Relaxed structures: R-3m Bi(01-12) on Pmc21 AlGaN2(100) [wurtzite (11-20)]

5 cells of Bi(01-12) on 4 of AlGaN2(100), with [4-3-11] along [001]; the film is strained by +3.9% and −1.8% in the plane and −0.1% along its normal. The learned potential PET-MAD placed the film on the substrate, for up to three pairs of terminations. DFT then relaxed up to 6 Å on each side of the interface, with the rest of the substrate held and the rest of the film rigid, and the same atoms of each slab alone.

The interface (Al48Bi40Ga48N96), relaxed in r2SCAN+rVV10:
232
Lattice="10.1755 0 0 0 10.8702 0 0 0 43.2" pbc="T T F"
N 3.234 1.844 6.842
N 8.322 1.844 6.842
N 0.689 3.591 6.843
N 5.777 3.591 6.843
N 3.234 7.279 6.842
N 8.322 7.279 6.842
N 0.689 9.027 6.843
N 5.777 9.027 6.843
Al 4.994 1.993 7.054
Al 10.082 1.993 7.054
Al 2.449 3.441 7.058
Al 7.537 3.441 7.058
Al 4.994 7.428 7.054
Al 10.082 7.428 7.054
Al 2.449 8.876 7.058
Al 7.537 8.876 7.058
N 0.597 0.937 8.411
Ga 2.554 0.9 8.359
N 5.685 0.937 8.411
Ga 7.641 0.9 8.359
Ga 0.01 4.534 8.36
N 3.14 4.497 8.412
Ga 5.098 4.534 8.36
N 8.228 4.497 8.412
Ga 2.554 6.335 8.359
Ga 7.641 6.335 8.359
N 0.597 6.372 8.411
N 5.685 6.372 8.411
N 3.14 9.932 8.412
N 8.228 9.932 8.412
Ga 0.01 9.969 8.36
Ga 5.098 9.969 8.36
Al 0.003 1.819 10.001
N 3.195 1.842 9.977
Al 5.09 1.819 10.001
N 8.282 1.842 9.977
N 0.65 3.593 9.976
Al 2.546 3.615 10.002
N 5.737 3.593 9.976
Al 7.633 3.615 10.002
Al 0.003 7.254 10.001
N 3.195 7.277 9.977
Al 5.09 7.254 10.001
N 8.282 7.277 9.977
N 0.65 9.028 9.976
Al 2.546 9.05 10.002
N 5.737 9.028 9.976
Al 7.633 9.05 10.002
N 0.588 0.94 11.554
Ga 2.547 0.913 11.551
N 5.676 0.94 11.554
Ga 7.635 0.913 11.551
Ga 0.004 4.521 11.551
N 3.132 4.494 11.555
Ga 5.091 4.521 11.551
N 8.22 4.494 11.555
Ga 2.547 6.348 11.551
Ga 7.635 6.348 11.551
N 0.588 6.375 11.554
N 5.676 6.375 11.554
N 3.132 9.929 11.555
N 8.22 9.929 11.555
Ga 0.004 9.956 11.551
Ga 5.091 9.956 11.551
Al 0 1.816 13.119
Al 5.088 1.816 13.119
N 3.199 1.854 13.119
N 8.287 1.854 13.119
N 0.655 3.581 13.119
Al 2.544 3.619 13.119
N 5.743 3.581 13.119
Al 7.631 3.619 13.119
Al 0 7.251 13.119
N 3.199 7.289 13.119
Al 5.088 7.251 13.119
N 8.287 7.289 13.119
N 0.655 9.017 13.119
N 5.743 9.017 13.119
Al 2.544 9.054 13.119
Al 7.631 9.054 13.119
N 0.58 0.944 14.69
Ga 2.542 0.915 14.69
N 5.668 0.944 14.69
Ga 7.629 0.915 14.69
N 3.124 4.491 14.69
Ga 5.086 4.52 14.69
N 8.212 4.491 14.69
Ga 10.173 4.52 14.69
N 0.58 6.379 14.69
Ga 2.542 6.35 14.69
N 5.668 6.379 14.69
Ga 7.629 6.35 14.69
N 3.124 9.926 14.69
N 8.212 9.926 14.69
Ga 5.086 9.955 14.69
Ga 10.173 9.955 14.69
Al 0 1.816 16.261
Al 5.088 1.816 16.261
N 3.199 1.854 16.261
N 8.287 1.854 16.261
N 0.655 3.581 16.261
Al 2.544 3.619 16.261
N 5.743 3.581 16.261
Al 7.631 3.619 16.261
Al 0 7.251 16.261
N 3.199 7.289 16.261
Al 5.088 7.251 16.261
N 8.287 7.289 16.261
N 0.655 9.017 16.261
N 5.743 9.017 16.261
Al 2.544 9.054 16.261
Al 7.631 9.054 16.261
N 0.58 0.944 17.832
Ga 2.542 0.915 17.832
N 5.668 0.944 17.832
Ga 7.629 0.915 17.832
N 3.124 4.491 17.832
Ga 5.086 4.52 17.832
N 8.212 4.491 17.832
Ga 10.173 4.52 17.832
N 0.58 6.379 17.832
Ga 2.542 6.35 17.832
N 5.668 6.379 17.832
Ga 7.629 6.35 17.832
N 3.124 9.926 17.832
N 8.212 9.926 17.832
Ga 5.086 9.955 17.832
Ga 10.173 9.955 17.832
N 3.196 1.849 19.4
Al 5.089 1.815 19.402
N 8.282 1.848 19.407
Al 10.172 1.815 19.407
N 0.649 3.583 19.403
Al 2.54 3.617 19.401
N 5.742 3.583 19.399
Al 7.634 3.615 19.407
Al 0.002 7.253 19.399
N 3.194 7.283 19.405
Al 5.083 7.252 19.402
N 8.285 7.287 19.395
N 0.653 9.021 19.402
N 5.737 9.019 19.402
Al 2.543 9.051 19.408
Al 7.629 9.055 19.4
Ga 7.624 6.342 20.945
N 0.579 0.945 20.974
Ga 2.534 0.907 20.958
N 5.672 0.943 20.96
Ga 7.631 0.91 20.982
N 3.127 4.485 20.962
Ga 5.083 4.519 20.958
N 8.212 4.486 20.977
Ga 10.173 4.521 20.977
Ga 2.539 6.342 20.977
N 0.583 6.376 20.953
N 5.666 6.377 20.963
N 3.123 9.921 20.978
N 8.215 9.926 20.956
Ga 5.081 9.961 20.969
Ga 10.172 9.959 20.972
N 3.21 1.858 22.54
N 5.762 3.564 22.544
Al 0.011 7.252 22.547
N 8.299 7.306 22.519
N 0.67 9.008 22.55
N 5.752 9.002 22.54
Al 7.633 9.06 22.55
Al 0.005 1.81 22.586
Al 5.095 1.808 22.558
N 8.299 1.852 22.569
N 0.663 3.562 22.551
Al 2.543 3.613 22.56
Al 7.649 3.599 22.581
N 3.211 7.286 22.558
Al 5.088 7.258 22.561
Al 2.555 9.035 22.583
Ga 2.479 0.776 23.933
Ga 4.985 4.634 23.921
Ga 7.573 6.214 23.887
Ga 7.556 0.831 24.043
N 5.691 0.912 24.045
N 3.159 4.52 24.045
Ga 10.15 4.605 24.026
Ga 2.461 6.277 24.036
N 5.736 6.34 24.046
N 0.6 6.356 24.027
Ga 5.058 10.038 24.006
N 8.232 9.959 24.035
Ga 10.084 10.024 24.002
N 0.641 0.893 24.078
N 8.273 4.508 24.088
N 3.192 9.929 24.094
Bi 4.445 2.258 26.648
Bi 1.469 3.874 26.621
Bi 9.704 8.262 26.622
Bi 6.598 8.945 26.64
Bi 7.519 1.748 26.833
Bi 8.483 4.572 26.914
Bi 5.515 6.125 26.912
Bi 2.452 6.752 26.872
Bi 0.395 0.319 27.007
Bi 3.371 10.274 26.957
Bi 4.392 2.764 29.756
Bi 1.331 3.499 29.777
Bi 9.553 7.874 29.818
Bi 6.471 9.28 29.791
Bi 7.478 1.282 29.934
Bi 8.527 5.023 30.028
Bi 5.449 5.61 29.976
Bi 2.425 7.145 30.014
Bi 3.438 10.001 30.039
Bi 0.356 0.635 30.073
Bi 7.454 1.597 33.326
Bi 1.348 3.771 33.326
Bi 5.419 5.945 33.326
Bi 9.489 8.119 33.326
Bi 3.383 10.293 33.326
Bi 0.377 0.126 33.356
Bi 4.447 2.3 33.356
Bi 8.517 4.474 33.356
Bi 2.412 6.648 33.356
Bi 6.482 8.822 33.356
Bi 0.333 0.586 36.418
Bi 7.494 1.244 36.37
Bi 4.403 2.761 36.418
Bi 1.388 3.418 36.37
Bi 8.473 4.934 36.418
Bi 5.459 5.592 36.37
Bi 2.368 7.109 36.418
Bi 9.529 7.766 36.37
Bi 6.438 9.283 36.418
Bi 3.424 9.94 36.37

The strained slab of R-3m Bi(01-12) alone (Bi40), relaxed in r2SCAN+rVV10:
40
Lattice="10.1755 0 0 0 10.8702 0 0 0 23.04" pbc="T T F"
Bi 0.335 0.089 6.77
Bi 7.449 1.615 6.764
Bi 4.405 2.263 6.77
Bi 1.344 3.789 6.764
Bi 8.475 4.437 6.77
Bi 5.414 5.963 6.764
Bi 2.37 6.611 6.77
Bi 9.485 8.137 6.764
Bi 6.441 8.785 6.77
Bi 3.379 10.311 6.764
Bi 7.461 1.217 9.834
Bi 1.356 3.391 9.833
Bi 5.426 5.566 9.834
Bi 9.496 7.739 9.834
Bi 3.391 9.914 9.834
Bi 0.328 0.533 9.851
Bi 4.399 2.708 9.851
Bi 8.469 4.881 9.851
Bi 2.364 7.056 9.851
Bi 6.434 9.229 9.851
Bi 7.512 1.885 13.226
Bi 1.407 4.059 13.226
Bi 5.477 6.233 13.226
Bi 9.547 8.407 13.226
Bi 3.442 10.581 13.226
Bi 0.435 0.414 13.256
Bi 4.505 2.587 13.256
Bi 8.575 4.762 13.256
Bi 2.47 6.936 13.256
Bi 6.54 9.11 13.256
Bi 0.391 0.874 16.319
Bi 7.552 1.532 16.271
Bi 4.462 3.048 16.319
Bi 1.447 3.706 16.271
Bi 8.532 5.222 16.319
Bi 5.517 5.88 16.271
Bi 2.426 7.396 16.319
Bi 9.587 8.054 16.271
Bi 6.497 9.57 16.319
Bi 3.482 10.228 16.271

The interface (Al48Bi40Ga48N96), relaxed in r2SCAN+rVV10:
232
Lattice="10.1755 0 0 0 10.8702 0 0 0 43.2" pbc="T T F"
N 0.616 0.947 6.85
N 5.703 0.947 6.85
N 0.616 6.382 6.85
N 5.703 6.382 6.85
N 3.158 4.485 6.85
N 8.246 4.485 6.85
N 3.158 9.92 6.85
N 8.246 9.92 6.85
Ga 2.424 0.736 7.03
Ga 7.512 0.736 7.03
Ga 4.968 4.695 7.03
Ga 10.055 4.695 7.03
Ga 2.424 6.171 7.03
Ga 7.512 6.171 7.03
Ga 4.968 10.13 7.03
Ga 10.055 10.13 7.03
Al 0.004 1.836 8.358
N 3.204 1.845 8.383
Al 5.092 1.836 8.358
N 8.291 1.845 8.383
N 0.656 3.588 8.384
Al 2.545 3.597 8.357
N 5.744 3.588 8.384
Al 7.633 3.597 8.357
Al 0.004 7.271 8.358
N 3.204 7.28 8.383
Al 5.092 7.271 8.358
N 8.291 7.28 8.383
N 0.656 9.024 8.384
Al 2.545 9.032 8.357
N 5.744 9.024 8.384
Al 7.633 9.032 8.357
Ga 2.541 0.906 9.983
Ga 7.628 0.906 9.983
N 0.579 0.953 9.96
N 5.666 0.953 9.96
N 3.122 4.481 9.959
Ga 5.083 4.528 9.983
N 8.209 4.481 9.959
Ga 10.171 4.528 9.983
Ga 2.541 6.341 9.983
Ga 7.628 6.341 9.983
N 0.579 6.388 9.96
N 5.666 6.388 9.96
N 3.122 9.916 9.959
N 8.209 9.916 9.959
Ga 5.083 9.963 9.983
Ga 10.171 9.963 9.983
Al 5.086 1.818 11.534
Al 10.174 1.818 11.534
N 3.194 1.85 11.533
N 8.282 1.85 11.533
N 0.649 3.585 11.533
Al 2.541 3.617 11.534
N 5.737 3.585 11.533
Al 7.629 3.617 11.534
N 3.194 7.285 11.533
Al 5.086 7.253 11.534
N 8.282 7.285 11.533
Al 10.174 7.253 11.534
N 0.649 9.02 11.533
N 5.737 9.02 11.533
Al 2.541 9.052 11.534
Al 7.629 9.052 11.534
N 0.58 0.944 13.102
Ga 2.542 0.915 13.102
N 5.668 0.944 13.102
Ga 7.629 0.915 13.102
N 3.124 4.491 13.102
Ga 5.086 4.52 13.102
N 8.212 4.491 13.102
Ga 10.173 4.52 13.102
N 0.58 6.379 13.102
Ga 2.542 6.35 13.102
N 5.668 6.379 13.102
Ga 7.629 6.35 13.102
N 3.124 9.926 13.102
N 8.212 9.926 13.102
Ga 5.086 9.955 13.102
Ga 10.173 9.955 13.102
Al 0 1.816 14.673
Al 5.088 1.816 14.673
N 3.199 1.854 14.673
N 8.287 1.854 14.673
N 0.655 3.581 14.673
Al 2.544 3.619 14.673
N 5.743 3.581 14.673
Al 7.631 3.619 14.673
Al 0 7.251 14.673
N 3.199 7.289 14.673
Al 5.088 7.251 14.673
N 8.287 7.289 14.673
N 0.655 9.017 14.673
N 5.743 9.017 14.673
Al 2.544 9.054 14.673
Al 7.631 9.054 14.673
N 0.58 0.944 16.244
Ga 2.542 0.915 16.244
N 5.668 0.944 16.244
Ga 7.629 0.915 16.244
N 3.124 4.491 16.244
Ga 5.086 4.52 16.244
N 8.212 4.491 16.244
Ga 10.173 4.52 16.244
N 0.58 6.379 16.244
Ga 2.542 6.35 16.244
N 5.668 6.379 16.244
Ga 7.629 6.35 16.244
N 3.124 9.926 16.244
N 8.212 9.926 16.244
Ga 5.086 9.955 16.244
Ga 10.173 9.955 16.244
Al 0 1.816 17.814
Al 5.088 1.816 17.814
N 3.199 1.854 17.814
N 8.287 1.854 17.814
N 0.655 3.581 17.814
Al 2.544 3.619 17.814
N 5.743 3.581 17.814
Al 7.631 3.619 17.814
Al 0 7.251 17.814
N 3.199 7.289 17.814
Al 5.088 7.251 17.814
N 8.287 7.289 17.814
N 0.655 9.017 17.814
N 5.743 9.017 17.814
Al 2.544 9.054 17.814
Al 7.631 9.054 17.814
N 0.582 0.939 19.383
Ga 2.541 0.917 19.384
N 5.674 0.941 19.381
Ga 7.631 0.915 19.39
Ga 0 4.517 19.385
N 3.129 4.494 19.384
Ga 5.086 4.518 19.391
N 8.216 4.494 19.379
Ga 2.545 6.348 19.387
Ga 7.628 6.35 19.385
N 0.587 6.373 19.377
N 5.67 6.373 19.382
N 3.129 9.932 19.375
N 8.216 9.929 19.383
Ga 5.089 9.956 19.383
Ga 10.172 9.955 19.387
N 3.197 1.845 20.946
Al 5.089 1.818 20.947
Al 10.174 1.817 20.949
N 0.654 3.586 20.948
Al 2.547 3.614 20.95
Al 7.629 3.615 20.938
Al 0 7.25 20.935
Al 5.089 7.251 20.949
N 8.284 7.278 20.95
N 5.74 9.021 20.943
Al 7.632 9.049 20.948
Al 2.542 9.052 20.927
N 8.281 1.844 20.965
N 5.738 3.589 20.963
N 3.195 7.282 20.96
N 0.65 9.021 20.957
N 0.591 0.925 22.524
N 5.683 0.936 22.525
N 3.141 4.499 22.533
N 8.221 4.5 22.516
N 0.599 6.36 22.513
N 5.678 6.358 22.527
N 3.134 9.944 22.502
N 8.227 9.932 22.53
Ga 5.094 9.96 22.548
Ga 2.543 0.919 22.552
Ga 7.638 0.898 22.576
Ga 0.002 4.516 22.553
Ga 5.092 4.518 22.582
Ga 2.556 6.331 22.565
Ga 7.629 6.345 22.558
Ga -0.001 9.962 22.565
Al 7.574 3.469 23.91
Al 10.081 7.367 23.903
Al 2.484 8.899 23.871
N 3.208 1.872 24.05
Al 5.003 1.909 23.964
Al 10.146 1.923 23.975
Al 2.464 3.518 23.975
Al 5.053 7.367 23.97
N 5.751 9.025 24.049
Al 7.55 8.952 23.976
N 8.34 1.843 24.101
N 0.668 3.583 24.057
N 5.786 3.553 24.101
N 3.246 7.283 24.089
N 8.305 7.3 24.059
N 0.702 8.988 24.08
Bi 1.515 0.92 26.649
Bi 4.619 0.287 26.651
Bi 9.54 5.176 26.691
Bi 6.543 6.748 26.693
Bi 2.418 4.611 26.818
Bi 7.526 9.631 26.85
Bi 3.414 7.432 26.932
Bi 0.422 8.983 26.884
Bi 8.496 2.309 26.958
Bi 5.515 3.206 26.973
Bi 1.396 1.279 29.798
Bi 9.511 5.666 29.8
Bi 6.446 6.364 29.827
Bi 4.483 10.757 29.839
Bi 2.418 4.151 29.905
Bi 8.541 2.006 30.042
Bi 3.453 7.907 30.034
Bi 0.384 8.51 29.991
Bi 7.533 10.018 29.988
Bi 5.468 3.498 30.066
Bi 4.418 0.103 33.327
Bi 8.488 2.277 33.327
Bi 2.383 4.451 33.327
Bi 6.453 6.625 33.327
Bi 0.348 8.799 33.327
Bi 1.411 0.806 33.357
Bi 5.481 2.98 33.357
Bi 9.552 5.154 33.357
Bi 3.446 7.328 33.357
Bi 7.517 9.502 33.357
Bi 1.368 1.266 36.42
Bi 8.528 1.924 36.372
Bi 5.438 3.44 36.42
Bi 2.423 4.098 36.372
Bi 9.508 5.614 36.42
Bi 6.493 6.272 36.372
Bi 3.403 7.788 36.42
Bi 0.388 8.446 36.372
Bi 7.473 9.962 36.42
Bi 4.458 10.62 36.372
